Relaxed surfaces of Bi8Zr3Ti5O28 (P1)

Miller indices refer to the conventional cell with roughly a = 7.5 Å, b = 7.5 Å, c = 10.6 Å, alpha = 90.2°, beta = 90.4°, gamma = 90.1°. A slab's termination, or an adsorbate's site, needn't be the most stable one. Unless it was free, the lattice is the bulk crystal's, which may come from another functional.

A (100) slab (16 Bi, 56 O, 10 Ti and 6 Zr atoms), relaxed in r2SCAN with the first 36 atoms held:
88
Lattice="7.4923 0 0 -0.0914 10.6898 0 0 0 28.6928" pbc="T T F"
O 6.704 4.043 11.455
Zr 1.515 0.043 11.682
Zr 5.172 5.552 11.687
Bi 5.466 10.638 11.826
Bi 1.431 5.98 11.92
O 3.61 6.739 12.248
O 6.76 6.769 12.236
O 2.912 9.398 12.165
O 7.32 9.474 12.195
Bi 3.225 2.778 13.078
O 5.166 1.77 13.344
O 1.481 4.478 13.444
O 1.413 7.447 13.526
Ti 3.375 8.222 13.533
O 5.17 8.751 13.492
O 1.622 0.798 13.643
Bi 6.837 3.217 13.579
Ti 7.022 8.116 13.574
O 5.24 4.703 13.663
O 0.073 9.366 15.03
O 3.643 6.767 15.099
O 6.514 6.935 15.064
O 2.968 9.434 15.067
Ti 1.4 0.212 15.377
Bi 1.881 5.395 15.511
Bi 4.955 0.527 15.616
Ti 5.244 5.499 15.553
O 6.585 4.173 15.83
O 0.023 1.32 15.868
O 2.913 1.363 15.996
O 3.738 4.255 16
Bi 7.033 8.196 16.821
O 1.385 7.065 17.033
Bi 3.163 8.401 16.976
O 5.113 2.094 17.124
O 1.52 3.511 17.145
O 6.381 6.79 7.414
O 0.298 9.479 7.41
O 3.587 6.576 7.661
O 3.12 9.722 7.692
Bi 1.871 5.161 7.893
Bi 4.869 0.546 8.061
Ti 1.467 0.015 8.201
Ti 5.277 5.574 8.182
O 3.773 4.162 8.402
O 6.489 4.202 8.418
O 0.211 1.338 8.472
O 2.914 1.466 8.476
Bi 7.079 8.142 8.898
O 1.395 6.838 9.19
Bi 3.303 8.164 9.153
O 1.539 3.732 9.601
O 5.202 9.868 9.623
O 5.109 2.07 9.701
Ti 3.33 2.869 9.702
Zr 7.115 2.812 9.752
O 5.247 6.367 9.825
O 1.429 9.838 9.813
O 7.298 1.286 11.344
O 2.742 1.662 11.29
O 3.765 4.024 11.342
Ti 3.311 2.816 17.242
Zr 7.079 2.766 17.264
O 1.529 9.917 17.314
O 5.096 9.899 17.284
O 5.35 6.154 17.352
O 7.317 1.183 18.729
O 2.895 1.636 18.817
O 3.642 4.121 18.781
O 6.698 3.94 18.983
Bi 1.614 5.254 19.03
Zr 1.536 0.113 19.279
Zr 5.185 5.457 19.292
Bi 5.553 0.022 19.36
O 3.411 6.606 19.739
O 6.981 6.672 19.684
O 3.015 9.367 19.693
O 7.332 9.444 19.85
O 5.244 1.741 20.658
O 1.428 4.104 20.73
Bi 3.099 2.56 20.835
Ti 3.255 8.042 20.835
Ti 7.097 7.967 20.867
O 1.723 0.946 21.085
Bi 6.774 3.2 21.106
O 5.357 4.728 21.178
O 5.184 8.184 21.277
O 1.454 7.838 21.457

A (010) slab (16 Bi, 56 O, 10 Ti and 6 Zr atoms), relaxed in r2SCAN with the first 39 atoms held:
88
Lattice="7.5298 0 0 0.0299 10.6901 0 0 0 28.8199" pbc="T T F"
Zr 7.284 0.013 11.547
O 1.608 3.294 11.509
O 5.115 3.666 11.479
Bi 7.536 4.766 11.514
O 5.339 0.823 11.613
O 1.535 6.264 11.551
O 5.238 7.221 11.584
O 1.743 9.944 11.661
Bi 3.599 5.345 11.961
O 6.903 9.14 12.861
O 0.241 1.36 13.024
O 4.094 9.384 12.958
O 3.142 1.316 13.082
Bi 5.055 2.346 13.269
Ti 5.371 7.896 13.324
Bi 1.172 7.979 13.281
Ti 1.612 2.536 13.478
O 0.331 4.025 13.7
O 3.182 3.989 13.734
O 4.09 6.499 13.807
O 6.919 6.756 13.828
Bi 3.716 10.238 14.992
O 5.338 0.92 15.247
O 5.219 8.668 15.165
O 1.441 9.004 15.213
O 1.569 2.023 15.277
Zr 7.303 5.226 15.251
Ti 3.639 5.269 15.324
O 1.751 6.07 15.312
O 5.379 4.559 15.397
Bi 7.427 0.143 15.589
O 3.146 3.845 16.606
O 3.919 6.606 16.654
O 0.318 4.021 16.849
O 7.075 6.749 16.77
Bi 1.671 7.57 16.897
Bi 4.899 2.584 17.136
Ti 1.652 2.673 17.124
Zr 5.449 7.983 17.149
O 1.849 5.474 7.308
O 5.39 4.936 7.455
O 5.132 8.554 7.724
Bi 0.173 0.401 7.774
O 1.589 2.04 7.818
Zr 7.427 5.192 7.885
Bi 3.897 10.195 7.891
Ti 3.586 5.236 8.037
O 1.57 9.42 8.101
O 5.531 0.788 8.189
O 3.245 3.787 9.094
O 7.168 6.735 9.051
O 3.808 6.528 9.23
O 0.215 3.916 9.287
Ti 1.724 2.507 9.587
Zr 5.407 7.893 9.621
Bi 5.022 2.449 9.67
Bi 1.393 8.151 9.762
O 0.322 1.135 9.852
O 3.999 9.474 10.03
O 3.167 1.356 10.13
O 7.023 9.175 10.067
Ti 3.516 10.577 11.624
O 3.875 9.447 17.311
O 6.867 9.514 17.288
O 0.327 1.255 17.412
O 3.13 1.393 17.527
O 1.723 3.417 18.931
O 5.338 6.961 18.94
O 5.332 0.818 18.973
Ti 3.458 10.446 18.951
Zr 7.264 0.056 19.065
O 1.693 9.72 19.128
O 5.124 3.597 19.207
O 1.528 6.634 19.354
Bi 7.339 5.198 19.553
Bi 3.518 5.225 19.757
O 4.219 9.247 20.086
O 3.043 1.177 20.311
O 0.308 1.36 20.442
O 6.863 9.196 20.357
Ti 5.343 7.77 20.55
Ti 1.597 2.693 20.576
Bi 4.88 2.126 20.777
Bi 1.177 8.189 20.808
O 6.969 6.784 21.068
O 3.248 3.623 21.224
O 0.477 4.015 21.168
O 4.103 6.665 21.275

A (011) slab (16 Bi, 56 O, 10 Ti and 6 Zr atoms), relaxed in r2SCAN with the first 34 atoms held:
88
Lattice="7.5298 0 0 0.0272 13.1066 0 0 0 27.2552" pbc="T T F"
O 5.208 2.325 11.407
O 0.318 11.481 11.446
O 1.505 1.521 11.927
O 5.338 8.02 11.904
Bi 1.143 3.917 12.366
Ti 5.341 3.873 12.449
Ti 1.652 10.532 12.442
Bi 3.686 6.749 12.479
Bi 4.899 10.466 12.503
Bi 7.427 7.578 12.629
Bi 7.506 0.27 12.753
Bi 3.569 1.001 12.789
O 1.411 5.862 13.366
O 5.113 12.455 13.353
O 6.889 3.226 13.514
O 5.189 5.559 13.518
O 0.269 9.599 13.468
O 4.06 3.003 13.645
O 3.104 9.823 13.611
O 1.606 12.167 13.59
O 6.851 7.514 14.824
O 0.301 0.912 14.97
O 3.152 0.902 15.019
O 3.935 7.584 15.027
O 1.721 3.512 15.124
O 5.336 10.198 15.088
Zr 5.419 6.132 15.538
Ti 3.446 9.285 15.508
Zr 7.282 9.496 15.497
Zr 7.273 2.785 15.556
Ti 3.609 2.861 15.592
Bi 1.641 5.648 15.567
Bi 5.052 12.394 15.576
Ti 1.61 12.67 15.639
O 1.804 5.333 8.215
O 6.82 3.238 8.747
O 3.859 3.278 8.877
O 5.502 5.814 8.975
O 0.376 9.717 8.97
O 1.735 12.305 8.994
O 3.063 9.788 9.054
Zr 7.522 5.031 9.299
Bi 1.793 1.333 9.438
Ti 3.153 4.91 9.36
O 3.833 0.521 9.523
O 6.942 0.527 9.535
Zr 5.403 2.012 9.462
Bi 5.214 7.785 9.463
Ti 3.481 11.454 9.537
Zr 7.329 11.565 9.521
Ti 1.587 8.472 9.633
O 5.329 11.244 9.565
O 0.296 7.144 9.827
O 3.196 7.105 9.814
O 1.674 4.166 10.277
O 6.889 4.662 11.342
O 4.009 4.887 11.346
O 1.652 8.931 11.384
O 3.171 11.304 11.371
O 7.059 4.875 15.806
O 3.133 11.446 15.923
O 0.235 11.454 15.878
O 3.946 4.67 15.962
O 1.7 8.886 15.97
O 5.359 2.285 16.108
O 1.549 0.105 17.389
O 4.018 9.266 17.358
O 3.167 2.344 17.455
O 5.227 6.729 17.456
O 6.923 9.009 17.452
O 7.521 2.415 17.588
O 1.302 6.089 18.04
O 5.696 13.094 17.97
Bi 5.385 2.01 18.291
Bi 1.223 8.367 18.385
Ti 1.556 2.087 18.544
Bi 3.813 11.046 18.524
Bi 4.147 5.449 18.752
Bi 0.32 12.211 18.814
Ti 5.492 8.296 18.867
O 1.824 10.612 19.134
O 6.024 4.506 19.199
O 1.637 3.572 19.497
O 7.075 7.642 19.64
O 5.17 9.89 19.67
O 1.063 0.83 19.792
Bi 0.321 5.346 19.791
O 4.258 7.242 19.792
